Relaxed point defects in Ni25Si9 (P-3)

Each is one defect in a periodic cell, named by the atoms that it adds and removes. Nearby atoms may have rearranged, and its site needn't be the most stable one. Unless it was free, the lattice is the bulk crystal's, which may come from another functional.

One Si vacancy (Ni75Si26), relaxed in r2SCAN:
101
Lattice="9.9317 5.7341 0 -9.9317 5.7341 0 13.2422 22.9362 9.5277" pbc="T T T"
Ni -3.317 5.701 0.313
Ni 3.285 5.756 0.313
Ni 0.032 11.479 0.313
Ni 2.467 3.468 0.632
Ni -0.926 6.137 0.632
Ni 5.691 6.15 0.6
Ni -4.861 7.588 0.6
Ni 1.723 7.615 0.597
Ni 8.391 7.597 0.632
Ni -0.83 9.199 0.6
Ni 5.786 9.153 0.597
Ni 2.423 11.903 0.597
Ni -3.311 9.557 0.949
Ni 0 3.823 1.047
Ni 3.311 9.557 0.976
Si 1.172 5.699 1.702
Si -2.268 7.618 1.691
Si 4.329 7.603 1.684
Si -5.511 9.623 1.691
Si 7.721 9.633 1.702
Si 1.109 9.652 1.684
Si -2.153 11.429 1.691
Si 4.494 11.416 1.684
Si 1.039 13.338 1.702
Ni -3.324 13.376 2.526
Ni 3.32 13.37 2.526
Ni 9.935 13.393 2.526
Ni -0.011 11.481 2.684
Ni 6.638 11.471 2.684
Ni 3.305 17.186 2.684
Ni 2.456 8.087 2.941
Ni 5.011 9.552 2.941
Ni 2.465 11.032 2.941
Ni 5.781 13.799 2.933
Ni 8.333 15.309 2.933
Ni 5.75 16.764 2.933
Ni 9.093 11.015 2.96
Ni -0.844 13.835 2.96
Ni 1.682 15.288 2.96
Ni 1.281 13.142 4.031
Ni 7.917 13.158 4.049
Ni 4.126 15.234 4.049
Ni -2.501 15.256 4.031
Ni 1.22 17.474 4.031
Ni 7.82 17.48 4.049
Ni 4.571 11.712 4.072
Ni 10.745 15.305 4.072
Ni 4.547 18.855 4.072
Si 6.621 15.291 4.514
Si 13.242 15.291 4.535
Si 3.233 17.078 5.029
Si 9.863 17.331 5.029
Si 0.033 19.106 4.983
Si 6.611 19.146 4.983
Si 13.219 19.089 4.983
Si 6.767 22.931 5.029
Ni 9.17 19.504 5.371
Ni 11.629 21.126 5.371
Ni 8.995 22.445 5.371
Ni 8.652 15.458 5.451
Ni 12.054 16.946 5.473
Ni 5.461 16.966 5.451
Ni 2.471 19.168 5.473
Ni 15.682 19.183 5.451
Ni 5.338 21.227 5.473
Ni 7.639 17.672 6.484
Ni 4.85 19.077 6.548
Ni 11.402 19.051 6.535
Ni 0.854 20.666 6.548
Ni 7.487 20.738 6.535
Ni 13.982 20.716 6.484
Ni 4.228 23.332 6.548
Ni 10.905 23.285 6.535
Ni 8.174 24.687 6.484
Ni 3.311 21.025 7.036
Ni 16.553 21.025 6.987
Ni 9.932 21.025 7.214
Ni 6.567 22.96 7.349
Ni 13.29 22.971 7.349
Ni 9.938 28.612 7.349
Si 12.135 20.987 7.806
Si 8.863 22.952 7.806
Si 15.554 22.976 7.794
Si 5.431 24.918 7.794
Si 12.091 24.87 7.831
Si 18.729 24.87 7.806
Si 8.811 26.648 7.794
Si 15.453 26.707 7.831
Si 12.182 28.7 7.831
Ni 9.935 24.826 8.381
Ni 16.57 24.861 8.381
Ni 13.222 30.59 8.381
Ni 7.406 25.009 8.836
Ni 4.714 26.954 8.836
Ni 7.744 28.313 8.836
Ni 11.077 22.63 8.89
Ni 14.045 25.045 8.893
Ni 11.357 26.92 8.893
Ni 17.9 26.948 8.89
Ni 14.325 28.311 8.893
Ni 10.749 30.698 8.89
